Relaxed structures: Fm-3m Yb(100) on Fm-3m CaS(100)

5 cells of Yb(100) on 4 of CaS(100), with [031] along [011]; the film is strained by −5.0% and −5.0% in the plane and +10.0% along its normal. The learned potential PET-MAD placed the film on the substrate, for up to three pairs of terminations. DFT then relaxed up to 6 Å on each side of the interface, with the rest of the substrate held and the rest of the film rigid, and the same atoms of each slab alone.

The interface (Ca28S28Yb25), relaxed in r2SCAN+rVV10:
81
Lattice="8.0386 0 0 0 8.0386 0 0 0 46.08" pbc="T T F"
S 2.013 2.008 6.985
S 6.032 2.008 6.985
S 2.013 6.027 6.985
S 6.032 6.027 6.985
Ca 0.003 4.017 7.066
Ca 4.023 4.017 7.066
Ca 0.003 8.036 7.066
Ca 4.023 8.036 7.066
Ca 2.012 2.009 9.825
Ca 6.031 2.009 9.825
Ca 2.012 6.028 9.825
Ca 6.031 6.028 9.825
S 0 -0.001 9.86
S 4.02 -0.001 9.86
S 0 4.019 9.86
S 4.02 4.019 9.86
Ca 0 0 12.683
Ca 4.019 0 12.683
S 2.01 2.01 12.683
S 6.029 2.01 12.683
Ca 0 4.019 12.683
Ca 4.019 4.019 12.683
S 2.01 6.029 12.683
S 6.029 6.029 12.683
S 0 0 15.525
S 4.019 0 15.525
Ca 2.01 2.01 15.525
Ca 6.029 2.01 15.525
S 0 4.019 15.525
S 4.019 4.019 15.525
Ca 2.01 6.029 15.525
Ca 6.029 6.029 15.525
Ca 0 0 18.367
Ca 4.019 0 18.367
S 2.01 2.01 18.367
S 6.029 2.01 18.367
Ca 0 4.019 18.367
Ca 4.019 4.019 18.367
S 2.01 6.029 18.367
S 6.029 6.029 18.367
S 0 0 21.199
S 4.019 0 21.208
Ca 2.007 2.005 21.217
Ca 6.023 2.013 21.217
S 0 4.02 21.238
S 4.019 4.02 21.199
Ca 2.014 6.027 21.216
Ca 6.031 6.034 21.216
Ca 4.018 0 24.008
Ca 8.038 0 23.958
Ca 0 4.02 24.042
Ca 4.019 4.02 23.958
S 1.992 1.97 24.121
S 5.988 2.027 24.121
S 2.049 6.013 24.12
S 6.045 6.07 24.12
Yb 1.688 1.104 26.933
Yb 5.119 2.326 26.932
Yb 2.91 5.711 26.931
Yb 6.343 6.933 26.931
Yb 8.033 4.018 27.68
Yb 4.014 -0.001 29.592
Yb 7.226 1.515 29.736
Yb 2.498 3.211 29.736
Yb 5.529 4.826 29.735
Yb 0.802 6.522 29.735
Yb 1.603 0.803 32.343
Yb 4.818 2.411 32.343
Yb 8.034 4.019 32.343
Yb 3.211 5.626 32.343
Yb 6.426 7.234 32.343
Yb 7.229 1.607 35.372
Yb 2.406 3.215 35.372
Yb 5.622 4.822 35.372
Yb 0.798 6.43 35.372
Yb 4.014 8.038 35.372
Yb 1.602 0.8 38.335
Yb 4.817 2.408 38.335
Yb 8.033 4.016 38.335
Yb 3.21 5.623 38.335
Yb 6.425 7.231 38.335

The strained slab of Fm-3m Yb(100) alone (Yb25), relaxed in r2SCAN+rVV10:
25
Lattice="8.0386 0 0 0 8.0386 0 0 0 25.6" pbc="T T F"
Yb 1.605 0.802 7.484
Yb 4.821 2.41 7.484
Yb 8.036 4.018 7.484
Yb 3.213 5.625 7.484
Yb 6.428 7.233 7.484
Yb 7.232 1.606 10.107
Yb 2.409 3.214 10.107
Yb 5.624 4.822 10.107
Yb 0.801 6.429 10.107
Yb 4.016 8.037 10.107
Yb 1.605 0.803 12.801
Yb 4.821 2.41 12.801
Yb 8.036 4.018 12.801
Yb 3.213 5.626 12.801
Yb 6.428 7.234 12.801
Yb 7.232 1.607 15.831
Yb 2.409 3.214 15.831
Yb 5.624 4.822 15.831
Yb 0.801 6.43 15.831
Yb 4.016 8.037 15.831
Yb 1.604 0.8 18.793
Yb 4.82 2.408 18.793
Yb 8.035 4.015 18.793
Yb 3.212 5.623 18.793
Yb 6.428 7.231 18.793
